Relaxed structures from a DFT study of one Cr atom on free-standing monolayer 1H-MoSe2 with one Mo vacancy

They can include metastable forms and reference structures, such as a clean host or a free molecule. Learned potentials proposed many of the starting structures, and made any amorphous part.

A slab (CrMo26Se54), relaxed in r2SCAN+rVV10:
81
Lattice="14.8664 8.5831 0 -14.8664 8.5831 0 0 0 17" pbc="T T F"
Se -3.329 1.926 6.84
Se 3.281 1.926 6.839
Se -8.283 4.787 6.844
Se -4.979 4.787 6.843
Se -1.673 4.786 6.838
Se 1.626 4.786 6.838
Se 4.932 4.787 6.842
Se 8.236 4.787 6.844
Se -9.936 7.646 6.837
Se -6.632 7.649 6.843
Se -3.328 7.646 6.843
Se -0.024 7.647 6.843
Se 3.28 7.647 6.842
Se 6.585 7.649 6.843
Se 9.889 7.646 6.838
Se -8.282 10.509 6.842
Se -4.978 10.509 6.842
Se -1.676 10.508 6.842
Se 1.629 10.508 6.842
Se 4.931 10.509 6.842
Se 8.235 10.508 6.843
Se -3.328 13.373 6.838
Se -0.023 13.369 6.839
Se 3.281 13.373 6.837
Se -0.023 1.877 6.888
Se -13.28 7.672 6.887
Se 13.234 7.672 6.888
Cr -0.023 0.018 8.5
Mo -4.98 2.88 8.5
Mo -1.685 2.887 8.5
Mo 1.639 2.888 8.5
Mo 4.933 2.88 8.5
Mo -9.937 5.742 8.5
Mo -6.63 5.741 8.5
Mo -3.325 5.738 8.5
Mo -0.024 5.738 8.5
Mo 3.278 5.739 8.5
Mo 6.583 5.741 8.5
Mo 9.89 5.742 8.5
Mo -11.573 8.606 8.5
Mo -8.285 8.601 8.5
Mo -4.979 8.602 8.5
Mo -1.676 8.601 8.5
Mo 1.629 8.601 8.5
Mo 4.932 8.602 8.5
Mo 8.238 8.6 8.5
Mo 11.527 8.606 8.5
Mo -6.63 11.462 8.5
Mo -3.327 11.465 8.5
Mo -0.024 11.461 8.5
Mo 3.279 11.466 8.5
Mo 6.583 11.461 8.5
Mo -1.677 14.311 8.5
Mo 1.63 14.311 8.5
Se -0.022 1.877 10.112
Se -13.279 7.672 10.112
Se 13.233 7.672 10.112
Se -3.328 1.926 10.161
Se 3.281 1.926 10.16
Se -8.283 4.787 10.157
Se -4.979 4.787 10.158
Se -1.672 4.786 10.162
Se 1.626 4.786 10.162
Se 4.932 4.787 10.158
Se 8.236 4.787 10.157
Se -9.936 7.646 10.163
Se -6.632 7.649 10.158
Se -3.327 7.646 10.158
Se -0.024 7.647 10.157
Se 3.28 7.646 10.158
Se 6.585 7.649 10.158
Se 9.889 7.646 10.163
Se -8.282 10.509 10.158
Se -4.978 10.509 10.158
Se -1.676 10.509 10.158
Se 1.628 10.508 10.158
Se 4.93 10.509 10.158
Se 8.235 10.508 10.158
Se -3.328 13.373 10.162
Se -0.023 13.369 10.161
Se 3.28 13.373 10.162

A slab (CrMo26Se54, net moment 2 μB), relaxed in r2SCAN+rVV10:
81
Lattice="14.8664 8.5831 0 -14.8664 8.5831 0 0 0 17" pbc="T T F"
Se -3.306 1.908 6.84
Se 3.304 1.908 6.839
Se -8.26 4.768 6.843
Se -4.956 4.769 6.843
Se -1.65 4.768 6.838
Se 1.648 4.768 6.838
Se 4.954 4.769 6.842
Se 8.258 4.768 6.843
Se -9.914 7.627 6.838
Se -6.609 7.63 6.843
Se -3.305 7.628 6.843
Se -0.001 7.629 6.843
Se 3.303 7.628 6.842
Se 6.607 7.63 6.842
Se 9.912 7.627 6.838
Se -8.259 10.49 6.842
Se -4.955 10.491 6.843
Se -1.654 10.49 6.842
Se 1.651 10.49 6.842
Se 4.954 10.491 6.842
Se 8.258 10.49 6.843
Se -0.001 13.35 6.839
Se -3.306 13.354 6.838
Se 3.304 13.354 6.837
Se -0.001 1.859 6.888
Se -13.258 7.653 6.887
Se 13.255 7.653 6.888
Cr -0.001 -0.001 8.5
Mo -4.958 2.861 8.501
Mo -1.663 2.869 8.5
Mo 1.661 2.869 8.5
Mo 4.955 2.861 8.5
Mo -9.914 5.723 8.5
Mo -6.608 5.723 8.5
Mo -3.302 5.72 8.501
Mo -0.001 5.719 8.5
Mo 3.3 5.72 8.5
Mo 6.606 5.723 8.5
Mo 9.912 5.723 8.501
Mo -11.552 8.587 8.499
Mo -8.263 8.582 8.5
Mo -4.956 8.583 8.5
Mo -1.654 8.583 8.5
Mo 1.652 8.583 8.5
Mo 4.954 8.583 8.5
Mo 8.261 8.582 8.501
Mo 11.549 8.587 8.501
Mo -6.608 11.443 8.5
Mo -3.304 11.447 8.5
Mo -0.001 11.442 8.5
Mo 3.302 11.447 8.499
Mo 6.606 11.443 8.5
Mo -1.655 14.292 8.5
Mo 1.653 14.292 8.499
Se -0.001 1.858 10.112
Se -13.258 7.653 10.112
Se 13.255 7.653 10.113
Se -3.306 1.908 10.161
Se 3.304 1.907 10.161
Se -8.261 4.768 10.157
Se -4.956 4.769 10.158
Se -1.65 4.768 10.163
Se 1.648 4.768 10.162
Se 4.954 4.769 10.158
Se 8.258 4.768 10.157
Se -9.914 7.627 10.162
Se -6.609 7.63 10.158
Se -3.305 7.628 10.158
Se -0.001 7.629 10.157
Se 3.303 7.628 10.158
Se 6.607 7.63 10.158
Se 9.912 7.627 10.163
Se -8.26 10.49 10.158
Se -4.955 10.491 10.158
Se -1.653 10.49 10.158
Se 1.652 10.49 10.158
Se 4.953 10.491 10.158
Se 8.257 10.49 10.158
Se -0.001 13.35 10.161
Se -3.306 13.354 10.163
Se 3.303 13.354 10.162
